Relaxed structures: amorphous Ge18Sn13Sb6Se63

A learned potential made each cell by melting and quenching, and DFT then relaxed it at 0 K.

A cell of the glass, with its volume free (18 Ge, 6 Sb, 63 Se and 13 Sn atoms), relaxed in r2SCAN+rVV10:
100
Lattice="14.416 0 0 0 14.416 0 0 0 14.416" pbc="T T T"
Se 2.976 0.993 0.031
Se 11.942 2.831 0.457
Se 8.866 14.085 0.575
Se 10.574 6.522 0.678
Ge 4.315 7.005 0.797
Se 5.437 12.671 0.95
Se 1.956 7.373 1.126
Ge 1.055 0.141 1.204
Sn 7.864 11.852 1.28
Sb 13.972 11.524 1.413
Sb 6.565 0.603 1.508
Sn 3.405 10.211 1.75
Se 8.252 3.88 2.166
Se 0.033 1.804 2.598
Se 2.783 4.091 2.573
Se 11.636 12.423 2.579
Se 1.526 12.758 2.654
Ge 9.982 5.455 2.765
Se 5.549 6.794 2.848
Se 13.187 8.229 2.917
Sn 10.718 9.415 2.936
Se 3.689 0.543 3.449
Se 11.925 4.448 3.638
Se 8.033 11.374 3.749
Ge 2.06 2.157 3.799
Ge 5.796 10.256 3.79
Se 0.151 9.846 3.943
Se 7.364 0.375 4.03
Ge 4.265 5.18 4.043
Se 9.204 7.126 4.19
Sn 7.648 2.879 4.454
Ge 11.822 12.295 4.905
Se 2.59 6.437 5.13
Se 4.231 11.757 5.287
Se 5.375 3.701 5.536
Se 10.986 10.159 5.581
Se 10.395 14.097 5.619
Se 13.819 6.958 5.762
Se 6.223 8.892 5.844
Se 13.949 12.945 5.783
Sb 13.33 1.084 5.855
Sb 11.269 5.616 5.901
Se 1.489 2.015 6.136
Sn 3.932 0.076 6.199
Se 9.249 3.484 6.33
Sn 13.609 9.61 6.528
Sn 7.454 5.797 6.92
Ge 5.684 10.903 6.946
Se 7.535 12.351 7.059
Sn 3.186 6.973 7.52
Se 12.765 4.059 7.601
Se 1.981 9.234 7.73
Ge 14.128 5.94 7.902
Se 2.126 13.153 7.923
Ge 10.758 13.88 7.972
Se 9.454 7.165 8.231
Se 12.7 0.78 8.526
Se 8.819 0.781 8.647
Se 5.439 7.28 8.598
Se 1.804 5.225 8.803
Sn 8.588 10.621 8.782
Se 5.599 0.05 9.026
Se 11.002 11.833 8.971
Se 4.942 10.605 9.218
Se 7.277 4.135 9.32
Ge 3.906 12.738 9.336
Se 13.138 7.381 9.537
Sn 10.734 2.599 9.718
Sn 0.84 8.737 9.966
Sb 9.09 5.741 10.306
Se 14.297 11.016 10.63
Sn 5.269 5.54 10.67
Se 3.44 2.667 10.993
Ge 4.728 0.66 11.118
Sn 8.527 0.021 11.155
Se 10.668 9.061 11.212
Se 7.828 11.931 11.366
Se 7.271 7.314 11.624
Se 2.55 7.833 11.636
Se 3.446 13.163 11.65
Se 14.26 1.567 11.825
Se 10.685 1.014 11.94
Se 12.121 4.918 11.919
Ge 12.68 10.103 12.079
Se 6.623 1.261 12.394
Ge 9.627 10.785 12.502
Ge 1.915 2.29 12.765
Se 11.578 12.004 13.039
Ge 13.483 3.385 13.129
Se 8.496 3.949 13.101
Se 13.505 8.35 13.451
Ge 1.456 8.708 13.561
Se 1.151 4.343 13.693
Ge 10.692 4.526 13.79
Se 4.955 5.076 13.952
Sb 7.367 6.173 14.038
Se 1.934 10.949 13.954
Se 5.194 8.959 14.345
Se 13.791 13.7 14.272
Se 8.654 9.774 14.381

A cell of the glass, with its volume free (18 Ge, 6 Sb, 63 Se and 13 Sn atoms), relaxed in r2SCAN+rVV10:
100
Lattice="14.3445 0 0 0 14.3445 0 0 0 14.3445" pbc="T T T"
Se 11.886 0.803 0.026
Sn 5.209 5.474 0.257
Ge 13.845 13.89 0.265
Se 10.934 11.925 0.388
Se 0.815 4.498 0.546
Se 5.202 9.833 0.557
Se 2.943 12.882 0.714
Ge 12.31 6.865 0.82
Se 13.258 11.589 0.803
Sn 1.479 7.14 1.051
Se 8.794 2.604 1.329
Se 10.5 8.281 1.441
Se 7.125 6.662 1.463
Se 6.631 13.441 1.463
Se 4.476 3.394 1.702
Ge 3.442 10.795 1.729
Se 0.519 0.787 1.958
Se 1.399 9.667 2.015
Ge 10.55 4.004 2.051
Ge 14.128 4.253 2.636
Sb 5.816 8.464 2.941
Se 12.322 2.751 2.995
Se 13.406 6.566 2.97
Se 7.836 10.159 3.004
Se 2.942 6.766 3.23
Sn 7.394 4.013 3.303
Ge 5.319 13.293 3.474
Ge 3.319 4.486 3.567
Se 9.753 5.665 3.711
Sb 11.242 10.812 3.723
Sn 1.567 13.285 3.686
Se 4.27 11.163 3.947
Se 3.761 0.582 4.089
Se 1.331 3.373 4.245
Se 10.915 13.36 4.58
Se 8.765 2.203 4.929
Se 13.57 10.739 4.89
Se 7.233 13.434 4.859
Se 6.988 7.275 5.224
Ge 7.985 9.438 5.264
Se 4.938 4.462 5.353
Se 0.269 0.047 5.819
Se 10.298 9.527 5.818
Ge 12.93 12.822 5.864
Sn 9.845 4.195 5.971
Se 3.264 8.688 6.188
Se 0.448 6.126 6.552
Sb 6.454 0.851 6.663
Se 6.538 10.466 6.799
Se 12.033 3.45 7.014
Sb 9.56 12.448 6.979
Ge 5.513 8.213 7.294
Se 2.131 2.188 7.638
Sn 3.843 4.008 7.674
Se 8.099 5.048 7.667
Ge 1.963 7.538 7.718
Se 8.717 0.446 8.02
Se 11.949 12.563 7.989
Sn 12.908 5.54 8.192
Se 4.976 13.546 8.16
Se 11.164 7.437 8.254
Se 3.378 6.14 9.128
Se 0.483 8.762 9.117
Se 5.527 2.862 9.242
Se 1.217 12.507 9.249
Ge 9.353 6.286 9.262
Se 4.178 10.076 9.43
Sb 3.608 1.031 9.526
Se 13.794 1.288 9.523
Se 8.923 11.756 9.77
Se 7.758 7.992 10.056
Ge 1.95 10.391 10.092
Sn 7.151 13.79 10.395
Se 13.287 5.161 10.661
Ge 14.075 13.675 10.723
Se 10.607 1.927 11.088
Se 9.818 4.97 11.086
Ge 9.031 9.795 11.075
Sn 1.514 6.017 11.351
Se 12.188 12.473 11.485
Se 2.253 3.407 11.615
Sn 13.829 2.682 11.823
Se 11.195 8.995 11.803
Se 5.24 12.188 11.989
Sb 4.58 9.61 12.083
Ge 10.922 14.328 12.336
Se 6.265 4.884 12.4
Se 2.031 10.096 12.448
Sn 8.331 2.188 12.635
Sn 8.333 6.602 12.687
Se 1.008 14.132 12.699
Se 5.037 1.208 12.978
Se 8.704 13.792 12.995
Se 8.101 10.156 13.258
Se 3.343 6.882 13.577
Se 13.842 7.769 13.653
Ge 10.368 9.765 13.914
Sn 2.57 2.116 14.029
Ge 5.042 13.442 14.038
Se 11.231 4.931 14.32

A cell of the glass, with its volume free (18 Ge, 6 Sb, 63 Se and 13 Sn atoms), relaxed in r2SCAN+rVV10:
100
Lattice="14.4443 0 0 0 14.4443 0 0 0 14.4443" pbc="T T T"
Ge 13.905 3.506 0.112
Se 8.956 10.92 0.548
Sn 2.486 10.169 0.629
Sn 3.611 2.555 0.696
Se 5.206 10.922 0.767
Se 10.812 14.392 0.865
Se 14.156 9.012 1.006
Sn 9 8.499 1.091
Sn 2.154 5.87 1.2
Sb 12.155 6.224 1.159
Se 7.623 2.929 1.341
Se 6.722 7.314 1.298
Se 11.898 3.579 1.431
Se 1.11 3.166 1.762
Sn 13.555 11.687 1.919
Se 6.764 13.831 2.369
Se 4.44 4.647 2.49
Se 1.662 12.655 2.482
Se 3.378 8.791 2.811
Se 10.466 8.413 3.217
Ge 10.686 14.345 3.191
Ge 7.458 1.517 3.252
Se 9.853 12.081 3.663
Se 6.667 10.149 3.94
Se 2.993 1.148 3.98
Se 0.251 6.519 4.029
Ge 7.463 12.4 4.171
Se 12.767 14.05 4.192
Ge 4.147 3.159 4.314
Se 9.531 1.509 4.401
Ge 1.766 8.346 4.39
Ge 1.628 11.952 4.699
Se 0.168 10.087 4.756
Se 6.382 2.712 5.039
Sn 8.65 8.891 4.977
Se 14.011 2.648 5.179
Se 7.801 6.453 5.361
Se 3.875 11.749 5.615
Sb 11.57 12.018 5.772
Sn 0.682 4.757 5.87
Se 6.794 13.539 6.043
Ge 1.674 1.595 6.121
Se 11.318 6.838 6.223
Se 3.234 4.229 6.301
Se 3.067 7.754 6.316
Se 0.648 13.497 6.327
Se 9.713 3.57 6.894
Se 9.622 10.095 6.988
Ge 9.317 5.899 7.115
Ge 3.761 9.85 7.119
Se 10.607 13.697 7.361
Se 14.081 8.981 7.81
Sn 5.593 6.115 7.984
Sn 8.276 12.4 7.992
Ge 12.752 7.057 8.081
Sn 2.545 13.042 8.076
Se 5.854 9.52 8.199
Se 4.239 0.497 8.302
Se 14.421 5.376 8.282
Se 2.232 10.599 8.779
Se 6.544 3.616 8.92
Sn 10.44 2.503 9.112
Se 8.322 6.852 9.133
Se 12.831 1.634 9.16
Se 8.499 0.791 9.397
Se 1.844 3.14 9.705
Se 12.709 11.538 9.72
Ge 13.372 9.291 10.042
Se 3.92 6.475 10.061
Ge 2.881 1.074 10.233
Se 11.774 7.533 10.202
Se 1.227 13.813 10.304
Ge 7.908 4.798 10.417
Sb 4.713 9.655 10.682
Sb 13.885 3.388 10.789
Se 5.056 12.195 10.875
Se 9.029 11.726 10.982
Se 10.117 4.106 11.058
Sb 4.591 4.349 11.326
Ge 9.164 14.114 11.38
Ge 11.337 11.812 11.612
Se 0.659 8.997 11.653
Se 4.368 0.93 12.113
Se 11.441 14.151 12.076
Se 6.895 9.089 12.235
Sn 2.583 12.027 12.176
Se 6.844 5.225 12.46
Se 14.003 1.831 12.882
Se 11.508 9.848 12.901
Se 7.723 0.459 13.069
Sn 7.008 11.765 13.225
Se 2.839 4.411 13.336
Ge 13.822 10.063 13.369
Se 3.494 7.95 13.615
Se 3.009 14.232 13.639
Se 13.924 5.741 13.706
Se 14.202 12.366 13.701
Se 10.211 6.783 14.001
Sb 9.547 2.013 14.268
Ge 5.57 8.774 14.276

A cell of the glass, with its volume free (18 Ge, 6 Sb, 63 Se and 13 Sn atoms), relaxed in r2SCAN+rVV10:
100
Lattice="14.4649 0 0 0 14.4649 0 0 0 14.4649" pbc="T T T"
Se 12.733 10.871 0.091
Se 10.471 4.939 0.313
Sn 11.094 2.478 0.438
Se 9.582 0.481 0.579
Se 10.271 8.146 0.555
Se 0.365 3.329 0.745
Se 0.085 13.972 1.085
Se 4.096 7.386 1.24
Sn 2.333 12.302 1.188
Ge 5.844 8.899 1.349
Se 8.944 11.734 1.341
Ge 10.824 10.327 1.389
Se 3.441 1.394 1.486
Ge 1.211 5.65 1.546
Ge 1.111 1.355 2.023
Ge 11.633 4.983 2.394
Se 1.097 10.176 2.411
Se 7.842 8.182 2.464
Se 13.494 6.419 2.616
Se 5.28 10.732 2.74
Se 12.095 2.677 2.776
Se 6.351 14.255 2.78
Sb 4.632 4.332 3.246
Se 8.159 3.19 3.293
Sb 7.817 10.597 3.534
Ge 4.304 0.691 3.579
Se 11.123 10.796 3.745
Se 2.222 5.169 3.799
Sn 3.433 7.821 3.883
Se 10.284 5.979 4.128
Ge 7.79 1.023 4.174
Se 0.728 1.944 4.309
Se 3.08 13.23 4.294
Se 9.713 14.146 4.529
Se 5.627 6.283 4.64
Se 12.684 9.38 4.849
Sb 0.593 10.654 4.845
Se 13.788 12.94 4.882
Se 4.407 2.446 5.125
Ge 9.243 4.127 5.249
Ge 1.187 14.305 5.285
Sb 13.022 5.537 5.86
Se 0.544 7.323 5.975
Se 7.496 8.866 6.053
Se 6.083 12.488 6.33
Se 7.198 1.455 6.444
Se 10.919 2.75 6.361
Ge 9.493 0.83 6.629
Se 7.982 4.923 7.026
Se 3.973 9.168 7.094
Ge 6.025 10.301 7.253
Sn 5.522 6.92 7.372
Se 1.877 0.454 7.504
Se 11.569 6.865 7.598
Se 14.287 4.114 7.709
Se 3.364 5.204 7.926
Ge 1.161 6.028 7.865
Sn 12.708 9.288 7.867
Sn 8.858 7.384 8.036
Se 10.153 10.2 8.337
Se 13.102 12.798 8.374
Se 9.679 13.901 8.523
Sn 7.15 13.22 8.551
Ge 0.947 13.24 8.884
Se 12.309 1.763 9.286
Se 2.069 11.231 9.358
Se 5.868 0.775 9.541
Se 6.688 10.858 9.534
Se 0.693 7.434 9.733
Ge 12.751 14.164 10.286
Se 5.369 3.996 10.37
Ge 3.431 5.593 10.516
Se 4.664 7.867 10.566
Se 11.596 5.227 10.921
Sb 9.764 10.017 10.879
Se 0.855 3.488 11.013
Se 12.122 8.868 11.047
Se 0.564 14.204 11.099
Ge 11.534 2.897 11.221
Se 8.87 7.568 11.242
Sn 14.079 5.707 11.301
Se 9.209 2.54 11.51
Sn 0.184 11.287 11.492
Sn 3.993 11.071 11.719
Ge 5.761 0.177 11.849
Se 11.368 13.03 11.832
Sn 6.514 7.627 12.246
Se 7.525 13.06 12.207
Sn 9.479 0.205 12.506
Se 3.767 13.672 12.541
Ge 5.535 3.979 12.68
Se 12.741 1.926 13.002
Sb 2.05 2.702 13.193
Se 1.901 10.575 13.389
Se 6.265 1.873 13.496
Se 14.453 6.934 13.515
Sn 12.385 8.496 13.578
Se 6.346 9.797 13.645
Se 3.499 4.744 13.728
Se 7.042 5.534 13.659

A cell of the glass, with its volume free (18 Ge, 6 Sb, 63 Se and 13 Sn atoms), relaxed in r2SCAN+rVV10:
100
Lattice="14.4596 0 0 0 14.4596 0 0 0 14.4596" pbc="T T T"
Ge 6.677 8.557 0.041
Se 2.337 13.004 0.642
Se 10.781 5.723 0.717
Se 3.356 2.199 0.996
Ge 4.219 14.306 0.957
Ge 9.514 7.719 1.066
Se 1.793 6.77 1.394
Se 8.262 13.098 1.406
Se 11.055 9.462 1.532
Se 12.221 12.714 1.572
Sn 13.135 7.438 1.68
Ge 2.183 9.081 1.745
Sb 5.473 3.783 2.012
Se 7.287 1.981 2.099
Se 13.866 1.437 2.157
Se 7.478 8.034 2.254
Ge 10.163 13.181 2.704
Se 0.244 10.143 2.754
Sb 10.9 4.204 2.877
Se 4.091 9.721 2.952
Sn 1.717 2.095 3.055
Se 5.02 13.803 3.126
Sn 6.928 11.743 3.277
Sn 2.575 12.342 3.343
Se 10.404 0.886 3.697
Se 1.584 4.449 3.916
Se 8.67 4.93 3.955
Ge 12.717 0.792 4.175
Se 5.102 2.794 4.446
Se 12.349 5.707 4.441
Se 9.846 11.589 4.523
Se 4.946 6.384 4.628
Se 2.477 0.577 4.944
Ge 3.652 4.493 5.122
Ge 0.452 9.499 5.141
Se 1.247 7.331 5.224
Se 13.485 13.243 5.214
Sn 3.644 8.493 5.49
Se 12.648 9.709 5.697
Sn 10.177 5.903 5.795
Se 13.355 2.304 5.893
Se 6.038 9.53 6.114
Ge 0.424 0.504 6.177
Se 2.202 10.694 6.237
Se 6.526 12.892 6.252
Ge 8.895 12.615 6.521
Se 9.562 8.158 6.744
Se 9.341 0.425 7.176
Se 6.789 5.517 7.208
Se 10.053 3.908 7.369
Se 2.984 4.311 7.406
Se 5.401 1.821 7.8
Ge 6.969 0.16 7.881
Sn 11.865 8.519 7.914
Se 1.527 0.466 8.207
Ge 4.679 5.735 8.269
Se 12.929 6.18 8.348
Se 3.466 7.807 8.264
Se 9.397 11.29 8.356
Sn 5.378 9.616 8.551
Sn 1.666 11.82 9.111
Ge 11.049 5 9.239
Se 12.872 12.453 9.17
Ge 7.507 4.977 9.417
Se 4.316 11.588 9.689
Sn 9.873 13.584 9.868
Sb 14.073 0.329 10.05
Se 8.167 2.809 10.112
Se 7.052 13.827 10.105
Se 9.309 6.414 10.153
Se 0.796 9.503 10.356
Sn 5.595 1.856 10.53
Se 5.338 5.187 10.485
Se 6.824 8.795 10.465
Se 11.397 9.229 10.47
Ge 13.3 10.694 10.684
Se 11.727 3.371 10.779
Se 1.194 2.654 11.195
Se 1.366 13.564 11.435
Sb 14.264 4.893 11.804
Se 2.26 6.14 12.035
Sb 4.701 9.266 12.03
Sn 9.341 3.864 12.429
Se 12.437 0.762 12.834
Se 9.858 12.239 12.827
Se 13.482 11.307 13.084
Sn 11.047 9.807 13.206
Se 9.272 1.262 13.304
Se 8.718 7.987 13.297
Sb 0.52 1.504 13.434
Se 13.417 7.516 13.405
Se 6.351 3.826 13.534
Ge 1.313 7.556 13.608
Ge 11.907 13.052 13.631
Se 5.728 14.349 13.619
Se 5.017 7.164 13.678
Se 6.046 10.716 13.805
Se 2.081 9.814 13.937
Ge 7.186 1.763 14.184
Se 14.037 3.885 14.191

A cell of the glass, with its volume free (18 Ge, 6 Sb, 63 Se and 13 Sn atoms), relaxed in r2SCAN+rVV10:
100
Lattice="14.3977 0 0 0 14.3977 0 0 0 14.3977" pbc="T T T"
Se 9.576 14.387 0.191
Se 8.689 8.859 0.349
Sb 0.646 6.324 0.417
Se 5.984 1.303 0.455
Ge 1.273 0.774 0.638
Se 5.786 5.028 0.648
Ge 11.546 5.732 0.595
Se 2.731 13.342 0.721
Se 2.424 2.827 0.789
Se 12.792 3.688 1.045
Se 6.568 11.928 0.986
Se 14.228 11.096 1.249
Ge 7.501 14.096 1.329
Ge 1.417 9.401 1.574
Ge 6.375 3.171 1.941
Sn 8.427 6.662 1.942
Ge 8.358 10.593 1.865
Sb 12.314 9.174 1.982
Se 10.387 11.875 2.129
Se 14.156 0.405 2.397
Se 8.691 3.256 2.586
Se 2.806 5.656 2.66
Se 0.08 7.726 2.713
Se 11.19 6.565 2.772
Se 3.303 9.89 3.017
Sb 1.492 13.019 3.13
Sn 2.646 3.032 3.38
Se 11.195 0.909 3.69
Se 7.428 14.059 3.686
Se 5.282 3.158 4.034
Ge 8.914 1.417 4.117
Se 8.181 9.812 4.123
Ge 10.273 10.946 4.335
Se 3.005 0.504 4.357
Se 0.241 3.233 4.512
Se 12.226 9.675 4.583
Sn 3.457 6.793 4.811
Se 5.899 7.273 4.922
Se 11.251 4.093 5.006
Se 2.398 9.171 5.058
Se 13.78 12.847 5.437
Ge 11.768 14.005 5.607
Sn 7.119 5.142 5.959
Se 9.923 12.532 6.08
Ge 0.607 4.718 6.315
Se 13.914 6.81 6.263
Se 8.46 1.793 6.414
Sn 1.118 0.39 6.564
Se 2.927 5.077 6.679
Sn 11.494 5.992 6.758
Ge 10.569 2.822 6.875
Se 10.105 8.149 7.001
Se 2.837 12.652 6.951
Sb 4.906 1.896 7.343
Se 12.005 1.03 7.52
Ge 7.968 7.195 7.782
Se 6.878 9.408 7.854
Se 0.533 9.932 7.907
Se 14.273 3.549 8.278
Se 6.038 4.065 8.381
Se 10.469 4.426 8.606
Se 6.273 0.154 8.657
Se 4.83 8.413 8.665
Sn 9.563 10.476 8.771
Ge 1.597 11.899 8.76
Se 2.854 1.776 8.877
Se 11.991 11.687 8.925
Se 0.219 13.634 9.597
Sn 3.703 4.307 9.845
Se 12.521 7.19 9.808
Ge 0.048 8.672 9.86
Sn 14.349 5.419 10.003
Se 1.847 7.129 10.067
Se 8.501 12.543 10.117
Se 8.066 6.829 10.239
Sb 5.499 11.675 10.191
Sn 10.883 13.95 10.338
Ge 5.994 7.873 10.688
Se 2.868 11.519 10.798
Ge 6.232 0.943 10.902
Se 8.501 1.641 10.984
Se 10.286 9.294 11.216
Ge 12.106 10.84 11.156
Sn 2.331 14.329 11.165
Se 4.782 2.63 11.798
Se 14.216 9.998 11.804
Se 11.303 2.785 11.953
Se 4.757 6.398 12.042
Se 6.182 9.892 12.006
Se 0.604 4.287 12.232
Se 5.61 13.432 12.183
Sn 6.697 4.582 12.512
Sn 8.916 11.348 12.596
Se 11.596 12.54 12.682
Se 14.235 0.747 13.114
Ge 13.261 2.932 13.236
Sb 9.079 2.365 13.472
Se 12.823 7.239 13.694
Se 9.452 5.589 13.989
Se 2.201 8.286 14.035
